Relaxed point defects in Co6GeB2 (Immm)

Each is one defect in a periodic cell, named by the atoms that it adds and removes. Nearby atoms may have rearranged, and its site needn't be the most stable one. Unless it was free, the lattice is the bulk crystal's, which may come from another functional.

W in place of one Ge atom (B16Co48Ge7W, net moment 57.9 μB), relaxed in r2SCAN:
72
Lattice="-6.6744 -6.8448 0 -6.6744 6.8448 0 6.6744 0 -7.5772" pbc="T T T"
B -3.329 0 -6.691
B 3.329 0 -6.691
Co -1.315 -3.415 -6.19
Co 1.315 -3.415 -6.19
Co -1.315 3.415 -6.19
Co 1.315 3.415 -6.19
Co 0 -1.399 -5.772
Co 0 1.399 -5.772
Co -6.674 -1.44 -5.718
Co -6.674 1.44 -5.718
Co -3.338 -4.827 -5.596
Co -3.337 -2.017 -5.596
Co -3.337 2.017 -5.596
Co -3.338 4.827 -5.596
Co -8.683 0 -5.197
Co -4.665 0 -5.197
Co -2.031 0 -5.173
Co 2.031 0 -5.173
B 0 -3.41 -4.675
B 0 3.41 -4.675
B -3.337 -5.869 -3.789
Co -5.3 -4.722 -3.8
Co -1.374 -4.722 -3.777
Ge -3.337 -3.422 -3.789
Co -5.3 -2.123 -3.777
Co -1.374 -2.123 -3.8
B -3.337 -0.975 -3.789
Ge -6.674 0 -3.774
Ge 0 0 -3.803
B -3.337 0.975 -3.789
Co -5.3 2.123 -3.777
Co -1.374 2.123 -3.8
Ge -3.337 3.422 -3.789
Co -5.3 4.722 -3.8
Co -1.374 4.722 -3.777
B -3.337 5.869 -3.789
B -6.674 -3.41 -2.903
B -6.674 3.41 -2.903
Co -8.705 0 -2.404
Co -4.644 0 -2.404
Co -2.009 0 -2.38
Co 2.009 0 -2.38
Co -3.337 -4.827 -1.981
Co -3.338 -2.017 -1.981
Co -3.338 2.017 -1.981
Co -3.337 4.827 -1.981
Co 0 -1.44 -1.859
Co 0 1.44 -1.859
Co -6.674 -1.399 -1.805
Co -6.674 1.399 -1.805
Co -7.989 -3.415 -1.387
Co -5.36 -3.415 -1.387
Co -7.989 3.415 -1.387
Co -5.36 3.415 -1.387
B -10.004 0 -0.887
B -3.345 0 -0.887
B -6.674 -4.438 0
Ge -3.337 -3.422 0
B -6.674 -2.455 0
Co -11.364 -1.319 0
Co -8.631 -1.305 0
Co -4.718 -1.305 0
Co -1.985 -1.319 0
Ge -6.674 0 0
W 0 0 0
Co -11.364 1.319 0
Co -8.631 1.305 0
Co -4.718 1.305 0
Co -1.985 1.319 0
B -6.674 2.455 0
Ge -3.337 3.422 0
B -6.674 4.438 0

W in place of one B atom (B15Co48Ge8W, net moment 58.3 μB), relaxed in r2SCAN:
72
Lattice="-6.6744 -6.8448 0 -6.6744 6.8448 0 6.6744 0 -7.5772" pbc="T T T"
Ge 0.003 0.011 -7.53
Co -4.64 1.303 -7.53
Co 4.649 1.305 -7.53
W 0.01 -3.996 -7.335
B -3.315 -0.028 -6.678
B 3.319 -0.028 -6.676
Co -1.296 3.438 -6.261
Co 1.302 3.438 -6.26
Co -1.686 -3.527 -5.781
Co 0.006 -1.663 -5.795
Co -6.671 -1.344 -5.821
Co 0.003 1.41 -5.784
Co -4.978 3.314 -5.773
Co -3.515 -4.911 -5.59
Co -3.435 -1.973 -5.602
Co -6.67 1.342 -5.582
Co -3.149 1.932 -5.589
Co -3.232 4.872 -5.601
Co -1.973 -0.089 -5.178
Co 1.981 -0.087 -5.166
Co -8.721 0.048 -5.132
Co -4.619 0.05 -5.128
B 0.002 3.418 -4.763
B 0.002 -3.481 -4.687
Co -5.308 -2.097 -3.894
Co -1.359 4.748 -3.892
B -3.391 -5.878 -3.772
Co -5.32 -4.75 -3.85
Ge -3.363 -3.427 -3.805
B -3.308 -0.993 -3.783
Ge 0.001 -0.053 -3.814
Ge -6.671 -0.006 -3.771
B -3.274 0.965 -3.77
Co -1.346 2.095 -3.847
Ge -3.302 3.416 -3.804
B -3.357 5.851 -3.783
Co -1.417 -4.754 -3.655
Co -1.368 -2.136 -3.707
Co -5.25 2.091 -3.652
Co -5.299 4.709 -3.705
B -6.672 -3.415 -3.021
B -6.672 3.395 -2.872
Co -8.726 -0.027 -2.429
Co -4.616 -0.027 -2.432
Co -1.997 0.018 -2.391
Co 2.002 0.019 -2.401
Co -3.349 -4.826 -1.984
Co -3.283 -2.014 -1.989
Co -3.319 2.019 -1.983
Co -3.385 4.831 -1.989
Co -6.67 -1.335 -1.943
Co 0.005 1.466 -1.865
Co 0.003 -1.374 -1.776
Co -6.671 1.372 -1.783
Co -8.079 -3.357 -1.66
Co -5.26 -3.358 -1.666
Co -7.979 3.426 -1.364
Co -5.364 3.425 -1.363
B -10.004 -0.021 -0.896
B -3.341 -0.02 -0.893
B -6.675 -2.007 -0.188
Co -8.622 1.292 -0.051
Ge -6.671 -6.729 -0.013
Ge -9.969 -3.432 -0.013
Ge -3.377 -3.432 -0.013
Co -8.65 -1.354 -0.006
Co -4.695 -1.357 -0.004
Co -11.403 -1.292 -0.018
Co -1.941 -1.29 -0.018
Co -4.722 1.294 -0.047
B -6.671 2.441 -0.02
B -6.671 4.431 -0.013
